Relaxed surfaces of HfPb3O8 (P-421m)

Miller indices refer to the conventional cell with roughly a = 4.9 Å, c = 13.5 Å. A slab's termination, or an adsorbate's site, needn't be the most stable one. Unless it was free, the lattice is the bulk crystal's, which may come from another functional.

A (110) slab (6 Hf, 48 O and 18 Pb atoms), relaxed in r2SCAN:
72
Lattice="6.9842 0 0 0 13.4617 0 0 0 24.791" pbc="T T F"
O 1.746 2.512 7.505
O 1.746 5.901 7.564
O 1.746 9.333 7.636
O 1.746 12.572 7.646
O 3.972 0.897 8.742
O 6.504 0.897 8.742
O 3.974 4.128 8.722
O 6.503 4.128 8.722
O 3.945 7.577 8.683
O 6.531 7.577 8.683
O 3.898 10.954 8.676
O 6.578 10.954 8.676
Pb 1.746 0.856 8.784
Pb 1.746 4.181 8.761
Pb 1.746 7.592 8.793
Hf 1.746 10.955 8.762
Pb 5.238 5.862 8.915
Pb 5.238 12.632 8.947
Pb 5.238 9.277 8.951
Hf 5.238 2.515 9.058
O 1.746 2.513 10.299
O 1.746 5.868 10.276
O 1.746 9.311 10.26
O 1.746 12.584 10.277
O 5.238 2.513 10.99
O 5.238 5.883 11.024
O 5.238 9.343 11.049
O 5.238 12.549 11.054
Pb 5.238 0.803 12.395
O 0.361 0.93 12.395
O 3.131 0.93 12.395
Hf 1.746 2.504 12.395
O 0.372 4.09 12.395
O 3.12 4.09 12.395
Pb 5.238 4.218 12.395
Pb 1.746 5.867 12.395
O 0.35 7.576 12.395
O 3.142 7.576 12.395
Pb 5.238 7.592 12.395
Pb 1.746 9.292 12.395
O 0.308 10.944 12.395
O 3.184 10.944 12.395
Hf 5.238 10.931 12.395
Pb 1.746 12.596 12.395
O 5.238 9.343 13.742
O 5.238 12.549 13.737
O 5.238 2.513 13.801
O 5.238 5.883 13.767
O 1.746 2.513 14.492
O 1.746 5.868 14.515
O 1.746 9.311 14.531
O 1.746 12.584 14.514
Hf 5.238 2.515 15.733
Pb 5.238 9.277 15.84
Pb 5.238 12.632 15.844
Pb 5.238 5.862 15.876
Pb 1.746 0.856 16.007
O 3.972 0.897 16.049
O 6.504 0.897 16.049
Pb 1.746 4.181 16.03
Pb 1.746 7.592 15.998
Hf 1.746 10.955 16.029
O 3.974 4.128 16.069
O 6.503 4.128 16.069
O 3.945 7.577 16.108
O 6.531 7.577 16.108
O 3.898 10.954 16.115
O 6.578 10.954 16.115
O 1.746 12.572 17.145
O 1.746 5.901 17.227
O 1.746 9.333 17.155
O 1.746 2.512 17.286

A (110) slab with H added as an adsorbate (1 H, 6 Hf, 48 O and 18 Pb atoms), relaxed in r2SCAN with the first 48 atoms held:
73
Lattice="6.9842 0 0 0 13.4617 0 0 0 24.791" pbc="T T F"
O 1.746 2.512 6.255
O 1.746 5.901 6.314
O 1.746 9.333 6.386
O 1.746 12.572 6.396
O 3.945 7.577 7.433
O 6.531 7.577 7.433
O 3.898 10.954 7.426
O 6.578 10.954 7.426
Pb 1.746 0.856 7.534
O 3.972 0.897 7.492
O 6.504 0.897 7.492
O 3.974 4.128 7.472
O 6.503 4.128 7.472
Pb 1.746 4.181 7.511
Pb 1.746 7.592 7.543
Hf 1.746 10.955 7.512
Pb 5.238 5.862 7.665
Pb 5.238 9.277 7.701
Pb 5.238 12.632 7.697
Hf 5.238 2.515 7.808
O 1.746 2.513 9.049
O 1.746 5.868 9.026
O 1.746 9.311 9.01
O 1.746 12.584 9.027
O 5.238 2.513 9.74
O 5.238 5.883 9.774
O 5.238 9.343 9.799
O 5.238 12.549 9.804
Pb 5.238 0.803 11.145
O 0.361 0.93 11.145
O 3.131 0.93 11.145
Hf 1.746 2.504 11.145
O 0.372 4.09 11.145
O 3.12 4.09 11.145
Pb 5.238 4.218 11.145
Pb 1.746 5.867 11.145
O 0.35 7.576 11.145
O 3.142 7.576 11.145
Pb 5.238 7.592 11.145
Pb 1.746 9.292 11.145
O 0.308 10.944 11.145
O 3.184 10.944 11.145
Hf 5.238 10.931 11.145
Pb 1.746 12.596 11.145
O 5.238 5.883 12.517
O 5.238 9.343 12.492
O 5.238 12.549 12.487
O 5.238 2.513 12.551
O 1.739 2.501 13.325
O 1.77 5.89 13.261
O 1.745 9.333 13.305
O 1.766 12.561 13.255
Hf 5.289 2.508 14.476
Pb 5.26 9.287 14.598
Pb 5.233 12.631 14.605
Pb 1.763 0.78 14.679
Pb 1.764 4.235 14.708
Pb 5.229 5.849 14.656
O 6.541 0.898 14.8
O 6.561 4.063 14.821
Pb 1.754 7.612 14.797
Hf 1.754 10.921 14.814
O 3.971 0.935 14.874
O 3.951 4.01 14.898
O 3.941 7.599 14.864
O 6.554 7.579 14.862
O 3.897 10.971 14.876
O 6.597 10.986 14.875
O 1.772 12.592 15.911
O 1.787 5.861 15.995
O 1.745 9.349 15.977
O 1.651 2.487 16.136
H 2.383 2.479 16.763

A (110) slab with H added as an adsorbate (1 H, 6 Hf, 48 O and 18 Pb atoms, net moment 1 μB), relaxed in HSE06+D4 with the first 48 atoms held:
73
Lattice="6.9842 0 0 0 13.4617 0 0 0 24.791" pbc="T T F"
O 1.746 2.512 6.255
O 1.746 5.901 6.314
O 1.746 9.333 6.386
O 1.746 12.572 6.396
O 3.945 7.577 7.433
O 6.531 7.577 7.433
O 3.898 10.954 7.426
O 6.578 10.954 7.426
Pb 1.746 0.856 7.534
O 3.972 0.897 7.492
O 6.504 0.897 7.492
O 3.974 4.128 7.472
O 6.503 4.128 7.472
Pb 1.746 4.181 7.511
Pb 1.746 7.592 7.543
Hf 1.746 10.955 7.512
Pb 5.238 5.862 7.665
Pb 5.238 9.277 7.701
Pb 5.238 12.632 7.697
Hf 5.238 2.515 7.808
O 1.746 2.513 9.049
O 1.746 5.868 9.026
O 1.746 9.311 9.01
O 1.746 12.584 9.027
O 5.238 2.513 9.74
O 5.238 5.883 9.774
O 5.238 9.343 9.799
O 5.238 12.549 9.804
Pb 5.238 0.803 11.145
O 0.361 0.93 11.145
O 3.131 0.93 11.145
Hf 1.746 2.504 11.145
O 0.372 4.09 11.145
O 3.12 4.09 11.145
Pb 5.238 4.218 11.145
Pb 1.746 5.867 11.145
O 0.35 7.576 11.145
O 3.142 7.576 11.145
Pb 5.238 7.592 11.145
Pb 1.746 9.292 11.145
O 0.308 10.944 11.145
O 3.184 10.944 11.145
Hf 5.238 10.931 11.145
Pb 1.746 12.596 11.145
O 5.238 5.883 12.517
O 5.238 9.343 12.492
O 5.238 12.549 12.487
O 5.238 2.513 12.551
O 1.761 5.887 13.225
O 1.756 12.576 13.223
O 1.743 2.483 13.313
O 1.741 9.327 13.27
Hf 5.27 2.51 14.473
Pb 1.749 0.779 14.647
Pb 5.243 9.3 14.566
Pb 5.228 12.628 14.572
Pb 1.752 4.23 14.661
Pb 5.229 5.866 14.661
O 3.967 0.889 14.827
O 6.525 0.865 14.76
O 3.914 3.979 14.845
O 6.575 4.029 14.763
Pb 1.746 7.627 14.752
O 6.551 7.642 14.806
O 3.925 7.653 14.795
Hf 1.742 10.926 14.775
O 3.903 10.979 14.815
O 6.57 10.987 14.818
O 1.763 5.875 15.907
O 1.741 9.352 15.919
O 1.755 12.602 15.86
O 1.643 2.482 16.078
H 2.336 2.466 16.744

A (110) slab (6 Hf, 48 O and 18 Pb atoms), relaxed in HSE06+D4 with the first 48 atoms held:
72
Lattice="6.9842 0 0 0 13.4617 0 0 0 24.791" pbc="T T F"
O 1.746 2.512 6.255
O 1.746 5.901 6.314
O 1.746 9.333 6.386
O 1.746 12.572 6.396
O 3.945 7.577 7.433
O 6.531 7.577 7.433
O 3.898 10.954 7.426
O 6.578 10.954 7.426
Pb 1.746 0.856 7.534
O 3.972 0.897 7.492
O 6.504 0.897 7.492
O 3.974 4.128 7.472
O 6.503 4.128 7.472
Pb 1.746 4.181 7.511
Pb 1.746 7.592 7.543
Hf 1.746 10.955 7.512
Pb 5.238 5.862 7.665
Pb 5.238 9.277 7.701
Pb 5.238 12.632 7.697
Hf 5.238 2.515 7.808
O 1.746 2.513 9.049
O 1.746 5.868 9.026
O 1.746 9.311 9.01
O 1.746 12.584 9.027
O 5.238 2.513 9.74
O 5.238 5.883 9.774
O 5.238 9.343 9.799
O 5.238 12.549 9.804
Pb 5.238 0.803 11.145
O 0.361 0.93 11.145
O 3.131 0.93 11.145
Hf 1.746 2.504 11.145
O 0.372 4.09 11.145
O 3.12 4.09 11.145
Pb 5.238 4.218 11.145
Pb 1.746 5.867 11.145
O 0.35 7.576 11.145
O 3.142 7.576 11.145
Pb 5.238 7.592 11.145
Pb 1.746 9.292 11.145
O 0.308 10.944 11.145
O 3.184 10.944 11.145
Hf 5.238 10.931 11.145
Pb 1.746 12.596 11.145
O 5.238 5.883 12.517
O 5.238 9.343 12.492
O 5.238 12.549 12.487
O 5.238 2.513 12.551
O 1.746 2.516 13.232
O 1.746 5.869 13.234
O 1.746 12.597 13.234
O 1.746 9.293 13.252
Hf 5.238 2.519 14.475
Pb 5.238 5.871 14.594
Pb 5.238 9.275 14.557
Pb 5.238 12.629 14.562
Pb 1.746 0.859 14.723
Pb 1.746 4.185 14.742
Pb 1.746 7.593 14.709
Hf 1.746 10.953 14.746
O 3.978 0.88 14.763
O 6.498 0.88 14.763
O 3.979 4.154 14.781
O 6.497 4.154 14.781
O 3.954 7.581 14.802
O 6.522 7.581 14.802
O 3.913 10.951 14.803
O 6.563 10.951 14.803
O 1.746 9.323 15.849
O 1.746 12.583 15.838
O 1.746 5.905 15.906
O 1.746 2.518 15.97

A (110) slab with H added as an adsorbate (1 H, 6 Hf, 48 O and 18 Pb atoms), relaxed in HSE06+D4 with the first 48 atoms held:
73
Lattice="6.9842 0 0 0 13.4617 0 0 0 24.791" pbc="T T F"
O 1.746 2.512 6.255
O 1.746 5.901 6.314
O 1.746 9.333 6.386
O 1.746 12.572 6.396
O 3.945 7.577 7.433
O 6.531 7.577 7.433
O 3.898 10.954 7.426
O 6.578 10.954 7.426
Pb 1.746 0.856 7.534
O 3.972 0.897 7.492
O 6.504 0.897 7.492
O 3.974 4.128 7.472
O 6.503 4.128 7.472
Pb 1.746 4.181 7.511
Pb 1.746 7.592 7.543
Hf 1.746 10.955 7.512
Pb 5.238 5.862 7.665
Pb 5.238 9.277 7.701
Pb 5.238 12.632 7.697
Hf 5.238 2.515 7.808
O 1.746 2.513 9.049
O 1.746 5.868 9.026
O 1.746 9.311 9.01
O 1.746 12.584 9.027
O 5.238 2.513 9.74
O 5.238 5.883 9.774
O 5.238 9.343 9.799
O 5.238 12.549 9.804
Pb 5.238 0.803 11.145
O 0.361 0.93 11.145
O 3.131 0.93 11.145
Hf 1.746 2.504 11.145
O 0.372 4.09 11.145
O 3.12 4.09 11.145
Pb 5.238 4.218 11.145
Pb 1.746 5.867 11.145
O 0.35 7.576 11.145
O 3.142 7.576 11.145
Pb 5.238 7.592 11.145
Pb 1.746 9.292 11.145
O 0.308 10.944 11.145
O 3.184 10.944 11.145
Hf 5.238 10.931 11.145
Pb 1.746 12.596 11.145
O 5.238 5.883 12.517
O 5.238 9.343 12.492
O 5.238 12.549 12.487
O 5.238 2.513 12.551
O 1.746 5.831 13.229
O 1.746 12.597 13.244
O 1.746 2.517 13.265
O 1.746 9.303 13.34
Hf 5.238 2.542 14.476
Pb 5.238 5.879 14.608
Pb 1.745 7.542 14.598
Pb 5.237 9.309 14.561
Pb 5.238 12.667 14.572
Hf 1.746 11.087 14.684
Pb 1.746 0.935 14.774
O 3.963 0.919 14.784
O 6.513 0.919 14.784
O 3.963 4.143 14.796
O 6.513 4.143 14.795
Pb 1.746 4.195 14.789
O 3.933 7.617 14.824
O 6.542 7.618 14.824
O 3.888 10.992 14.827
O 6.587 10.992 14.828
O 1.745 5.958 15.919
O 1.745 12.628 15.859
O 1.747 9.387 15.956
O 1.746 2.56 16.051
H 1.747 9.297 16.909

A (110) slab with H added as an adsorbate (1 H, 6 Hf, 48 O and 18 Pb atoms), relaxed in HSE06+D4 with the first 48 atoms held:
73
Lattice="6.9842 0 0 0 13.4617 0 0 0 24.791" pbc="T T F"
O 1.746 2.512 6.255
O 1.746 5.901 6.314
O 1.746 9.333 6.386
O 1.746 12.572 6.396
O 3.945 7.577 7.433
O 6.531 7.577 7.433
O 3.898 10.954 7.426
O 6.578 10.954 7.426
Pb 1.746 0.856 7.534
O 3.972 0.897 7.492
O 6.504 0.897 7.492
O 3.974 4.128 7.472
O 6.503 4.128 7.472
Pb 1.746 4.181 7.511
Pb 1.746 7.592 7.543
Hf 1.746 10.955 7.512
Pb 5.238 5.862 7.665
Pb 5.238 9.277 7.701
Pb 5.238 12.632 7.697
Hf 5.238 2.515 7.808
O 1.746 2.513 9.049
O 1.746 5.868 9.026
O 1.746 9.311 9.01
O 1.746 12.584 9.027
O 5.238 2.513 9.74
O 5.238 5.883 9.774
O 5.238 9.343 9.799
O 5.238 12.549 9.804
Pb 5.238 0.803 11.145
O 0.361 0.93 11.145
O 3.131 0.93 11.145
Hf 1.746 2.504 11.145
O 0.372 4.09 11.145
O 3.12 4.09 11.145
Pb 5.238 4.218 11.145
Pb 1.746 5.867 11.145
O 0.35 7.576 11.145
O 3.142 7.576 11.145
Pb 5.238 7.592 11.145
Pb 1.746 9.292 11.145
O 0.308 10.944 11.145
O 3.184 10.944 11.145
Hf 5.238 10.931 11.145
Pb 1.746 12.596 11.145
O 5.238 5.883 12.517
O 5.238 9.343 12.492
O 5.238 12.549 12.487
O 5.238 2.513 12.551
O 1.762 5.891 13.234
O 1.76 12.571 13.229
O 1.734 2.51 13.331
O 1.744 9.31 13.278
Hf 5.276 2.51 14.467
Pb 1.754 0.778 14.644
Pb 5.229 5.858 14.609
Pb 5.251 9.277 14.567
Pb 5.23 12.625 14.578
Pb 1.754 4.245 14.668
O 3.962 0.93 14.823
O 6.533 0.894 14.76
O 3.957 4.071 14.843
O 6.538 4.111 14.78
Pb 1.749 7.604 14.759
O 3.946 7.578 14.814
O 6.537 7.567 14.816
Hf 1.748 10.913 14.776
O 3.905 10.954 14.834
O 6.578 10.964 14.834
O 1.771 5.862 15.934
O 1.746 9.329 15.92
O 1.764 12.596 15.856
O 1.634 2.501 16.068
H 2.27 2.495 16.788
